Relaxed structures from a DFT study of these cases:
- a parallel bilayer of BN in Ab Bc stacking; at -4% biaxial strain, sites lettered from the bottom, anions in capitals
- a parallel bilayer of BN midway between Ab Bc and Ab Ca stacking; at -4% biaxial strain, sites lettered from the bottom, anions in capitals
- a parallel bilayer of BN in Ab Ab stacking; at -4% biaxial strain, sites lettered from the bottom, anions in capitals
- a parallel bilayer of BN sliding from Ab Bc to Ab Ca stacking; at -4% biaxial strain, sites lettered from the bottom, anions in capitals
- a parallel bilayer of BN with its upper layer shifted 1/6 of the cell's long diagonal from Ab Ab stacking; at -4% biaxial strain, sites lettered from the bottom, anions in capitals
- a parallel bilayer of BN with its upper layer shifted 5/12 of the cell's long diagonal from Ab Ab stacking; at -4% biaxial strain, sites lettered from the bottom, anions in capitals

They can include metastable forms, forms that only their symmetry keeps from distorting, and reference structures, such as a clean host or a free molecule. Many lattices were held, and may come from another functional.

A free-standing sheet (2 B and 2 N atoms), relaxed in r2SCAN+rVV10:
4
Lattice="2.0767 -1.199 0 2.0767 1.199 0 0 0 18" pbc="T T F"
N 0 0 7.234
B 1.384 0 7.236
N 0 0 10.766
B 1.384 0 10.764

A free-standing sheet (2 B and 2 N atoms), relaxed in r2SCAN+rVV10 with the layers' lateral shift held:
4
Lattice="2.0767 -1.199 0 2.0767 1.199 0 0 0 18" pbc="T T F"
N 0 0 7.296
B 1.385 0 7.298
N 0.692 0 10.704
B 2.077 0 10.702

A free-standing sheet (2 B and 2 N atoms), relaxed in r2SCAN+rVV10:
4
Lattice="2.0767 -1.199 0 2.0767 1.199 0 0 0 18" pbc="T T F"
N 0 0 7.359
B 1.384 0 7.361
N 1.384 0 10.641
B 2.769 0 10.639

A free-standing sheet (2 B and 2 N atoms), relaxed in r2SCAN+rVV10 with the layers' lateral shift held:
4
Lattice="2.0767 -1.199 0 2.0767 1.199 0 0 0 18" pbc="T T F"
N 0 0 7.35
B 1.384 0 7.351
B 3.115 0 10.649
N 1.73 0 10.65

A free-standing sheet (2 B and 2 N atoms), relaxed in r2SCAN+rVV10 with the layers' lateral shift held:
4
Lattice="2.0767 -1.199 0 2.0767 1.199 0 0 0 18" pbc="T T F"
N 0 0 7.342
B 1.385 0 7.344
N 2.077 0 10.658
B 3.461 0 10.656

A free-standing sheet (1 B and 1 N atoms), relaxed in r2SCAN+rVV10:
2
Lattice="2.0767 -1.199 0 2.0767 1.199 0 0 0 18" pbc="T T F"
N 0 0 9
B 1.384 0 9

A free-standing sheet (1 B and 1 N atoms), relaxed in r2SCAN+rVV10:
2
Lattice="2.0622 -1.199 0 2.0622 1.199 0 0 0 14" pbc="T T F"
B 1.376 0 7
N 4.123 0 7

A free-standing sheet (1 B and 1 N atoms), relaxed in r2SCAN+rVV10:
2
Lattice="2.0912 -1.199 0 2.0912 1.199 0 0 0 14" pbc="T T F"
N 0.001 0 7
B 1.393 0 7

A free-standing sheet (2 B and 2 N atoms), relaxed in rev-vdW-DF2:
4
Lattice="2.0857 -1.2042 0 2.0857 1.2042 0 0 0 18" pbc="T T F"
N 0 0 7.24
B 1.39 0 7.241
N 0 0 10.76
B 1.39 0 10.759

A free-standing sheet (2 B and 2 N atoms), relaxed in rev-vdW-DF2 with the layers' lateral shift held:
4
Lattice="2.0857 -1.2042 0 2.0857 1.2042 0 0 0 18" pbc="T T F"
N 0 0 7.3
B 1.391 0 7.301
N 0.695 0 10.7
B 2.085 0 10.699

A free-standing sheet (2 B and 2 N atoms), relaxed in rev-vdW-DF2:
4
Lattice="2.0857 -1.2042 0 2.0857 1.2042 0 0 0 18" pbc="T T F"
N 0 0 7.362
B 1.39 0 7.363
N 1.39 0 10.637
B 2.781 0 10.637

A free-standing sheet (2 B and 2 N atoms), relaxed in rev-vdW-DF2 with the layers' lateral shift held:
4
Lattice="2.0857 -1.2042 0 2.0857 1.2042 0 0 0 18" pbc="T T F"
N 0 0 7.353
B 1.39 0 7.354
N 1.738 0 10.647
B 3.129 0 10.646

A free-standing sheet (2 B and 2 N atoms), relaxed in rev-vdW-DF2 with the layers' lateral shift held:
4
Lattice="2.0857 -1.2042 0 2.0857 1.2042 0 0 0 18" pbc="T T F"
N 0 0 7.346
B 1.391 0 7.346
N 2.086 0 10.654
B 3.476 0 10.654

A free-standing sheet (1 B and 1 N atoms), relaxed in rev-vdW-DF2:
2
Lattice="2.0857 -1.2042 0 2.0857 1.2042 0 0 0 18" pbc="T T F"
N 0 0 9
B 1.39 0 9

A free-standing sheet (1 B and 1 N atoms), relaxed in rev-vdW-DF2:
2
Lattice="2.0711 -1.2042 0 2.0711 1.2042 0 0 0 14" pbc="T T F"
B 1.382 0 7
N 4.141 0 7

A free-standing sheet (1 B and 1 N atoms), relaxed in rev-vdW-DF2:
2
Lattice="2.1003 -1.2042 0 2.1003 1.2042 0 0 0 14" pbc="T T F"
N 0.001 0 7
B 1.399 0 7

A free-standing sheet (2 B and 2 N atoms), relaxed in optB86b-vdW:
4
Lattice="2.0869 -1.2049 0 2.0869 1.2049 0 0 0 18" pbc="T T F"
N 0 0 7.248
B 1.391 0 7.248
N 0 0 10.752
B 1.391 0 10.752

A free-standing sheet (2 B and 2 N atoms), relaxed in optB86b-vdW with the layers' lateral shift held:
4
Lattice="2.0869 -1.2049 0 2.0869 1.2049 0 0 0 18" pbc="T T F"
N 0 0 7.307
B 1.391 0 7.308
N 0.696 0 10.693
B 2.087 0 10.692

A free-standing sheet (2 B and 2 N atoms), relaxed in optB86b-vdW:
4
Lattice="2.0869 -1.2049 0 2.0869 1.2049 0 0 0 18" pbc="T T F"
N 0 0 7.37
B 1.391 0 7.371
N 1.391 0 10.63
B 2.783 0 10.63

A free-standing sheet (2 B and 2 N atoms), relaxed in optB86b-vdW with the layers' lateral shift held:
4
Lattice="2.0869 -1.2049 0 2.0869 1.2049 0 0 0 18" pbc="T T F"
N 0 0 7.361
B 1.391 0 7.361
N 1.739 0 10.639
B 3.131 0 10.639

A free-standing sheet (2 B and 2 N atoms), relaxed in optB86b-vdW with the layers' lateral shift held:
4
Lattice="2.0869 -1.2049 0 2.0869 1.2049 0 0 0 18" pbc="T T F"
N 0 0 7.353
B 1.391 0 7.353
N 2.087 0 10.647
B 3.478 0 10.647

A free-standing sheet (1 B and 1 N atoms), relaxed in optB86b-vdW:
2
Lattice="2.0869 -1.2049 0 2.0869 1.2049 0 0 0 18" pbc="T T F"
N 0 0 9
B 1.391 0 9

A free-standing sheet (1 B and 1 N atoms), relaxed in optB86b-vdW:
2
Lattice="2.0723 -1.2049 0 2.0723 1.2049 0 0 0 14" pbc="T T F"
B 1.383 0 7
N 4.143 0 7

A free-standing sheet (1 B and 1 N atoms), relaxed in optB86b-vdW:
2
Lattice="2.1015 -1.2049 0 2.1015 1.2049 0 0 0 14" pbc="T T F"
N 0.001 0 7
B 1.4 0 7

A free-standing sheet (2 B and 2 N atoms), relaxed in LDA:
4
Lattice="2.0697 -1.195 0 2.0697 1.195 0 0 0 18" pbc="T T F"
N 0 0 7.232
B 1.38 0 7.233
N 0 0 10.768
B 1.38 0 10.767

A free-standing sheet (2 B and 2 N atoms), relaxed in LDA with the layers' lateral shift held:
4
Lattice="2.0697 -1.195 0 2.0697 1.195 0 0 0 18" pbc="T T F"
N 0 0 7.308
B 1.38 0 7.31
N 0.69 0 10.692
B 2.07 0 10.69

A free-standing sheet (2 B and 2 N atoms), relaxed in LDA:
4
Lattice="2.0697 -1.195 0 2.0697 1.195 0 0 0 18" pbc="T T F"
N 0 0 7.387
B 1.38 0 7.389
N 1.38 0 10.612
B 2.76 0 10.611

A free-standing sheet (2 B and 2 N atoms), relaxed in LDA with the layers' lateral shift held:
4
Lattice="2.0697 -1.195 0 2.0697 1.195 0 0 0 18" pbc="T T F"
N 0 0 7.376
B 1.38 0 7.378
N 1.725 0 10.624
B 3.105 0 10.622

A free-standing sheet (2 B and 2 N atoms), relaxed in LDA with the layers' lateral shift held:
4
Lattice="2.0697 -1.195 0 2.0697 1.195 0 0 0 18" pbc="T T F"
N 0 0 7.366
B 1.38 0 7.368
N 2.07 0 10.634
B 3.45 0 10.632

A free-standing sheet (1 B and 1 N atoms), relaxed in LDA:
2
Lattice="2.0697 -1.195 0 2.0697 1.195 0 0 0 18" pbc="T T F"
N 0 0 9
B 1.38 0 9

A free-standing sheet (1 B and 1 N atoms), relaxed in LDA:
2
Lattice="2.0552 -1.195 0 2.0552 1.195 0 0 0 14" pbc="T T F"
B 1.372 0 7
N 4.109 0 7

A free-standing sheet (1 B and 1 N atoms), relaxed in LDA:
2
Lattice="2.0842 -1.195 0 2.0842 1.195 0 0 0 14" pbc="T T F"
N 0.001 0 7
B 1.388 0 7

A free-standing sheet (2 B and 2 N atoms), relaxed in r2SCAN+rVV10 with the layers' lateral shift held:
4
Lattice="2.0767 -1.199 0 2.0767 1.199 0 0 0 18" pbc="T T F"
N 2.077 -1.199 7.325
B 1.385 0 7.326
N 2.077 0.3 10.675
B 3.461 0.3 10.674
